Relaxed point defects in Ta2V3C4 (C2/m)

Each is one defect in a periodic cell, named by the atoms that it adds and removes. Nearby atoms may have rearranged, and its site needn't be the most stable one. Unless it was free, the lattice is the bulk crystal's, which may come from another functional.

One interstitial Be atom (BeC32Ta16V24), relaxed in r2SCAN with the lattice free:
73
Lattice="3.5032 6.0504 -6.4794 -7.0065 0 12.9589 9.9083 0 -0.0363" pbc="T T T"
V 13.365 6.048 -6.488
C 7.099 6.048 -5.881
V 10.658 6.048 -5.323
C 9.396 4.539 -4.599
C 4.458 6.048 -4.591
Ta 3.133 4.534 -3.955
Ta 8.069 6.048 -3.97
Ta 10.286 4.534 -2.562
Ta 5.359 3.022 -2.543
Ta 5.349 6.048 -2.547
C 8.916 3.059 -1.92
C 4.023 4.539 -1.918
C 8.961 6.048 -1.926
V 7.685 1.513 -1.19
V 2.765 3.043 -1.191
V 7.702 4.56 -1.178
V 2.761 6.048 -1.194
C 1.365 1.516 -0.616
C 6.323 3.025 -0.624
C 1.381 4.531 -0.633
C 6.32 6.048 -0.636
V 4.943 1.501 -0.011
V 0.004 3.022 -0.001
V 4.973 4.543 -0.027
V 0.054 6.048 -0.029
C 8.535 1.513 0.595
C 3.592 3.019 0.586
C 8.55 4.529 0.578
C 3.593 6.048 0.589
V 2.213 1.485 1.14
V 7.15 3.001 1.154
V 2.23 4.531 1.152
V 7.158 6.048 1.217
C 5.893 1.506 1.88
C 1 2.986 1.883
C 5.88 4.53 1.881
C 0.982 6.048 1.875
Ta -0.37 1.511 2.524
Ta 4.557 3.022 2.505
Ta -0.324 4.51 2.485
Ta 4.539 6.048 2.512
Be -1.748 6.048 3.239
Ta 6.782 1.511 3.917
Ta 1.856 3.022 3.936
Ta 1.874 6.048 3.93
Ta 6.736 4.51 3.957
C 0.519 1.506 4.561
C 5.412 2.986 4.559
C 0.532 4.53 4.561
C 5.43 6.048 4.567
V -0.746 6.048 5.225
V 4.199 1.485 5.301
V -0.738 3.001 5.288
V 4.182 4.531 5.29
C -2.122 1.513 5.847
C 2.82 3.019 5.856
C -2.138 4.529 5.864
C 2.82 6.048 5.853
V 1.47 1.501 6.452
V -3.5 3.022 6.479
V 1.439 4.543 6.469
C 5.047 1.516 7.057
C 0.089 3.025 7.065
C 5.031 4.531 7.075
V -1.273 1.513 7.631
V 3.647 3.043 7.633
V -1.29 4.56 7.62
C 2.377 1.515 8.36
C -2.503 3.059 8.362
Ta -3.827 1.535 8.964
Ta 1.054 3.022 8.985
Ta 3.233 1.535 10.436
C -2.971 1.514 11.04
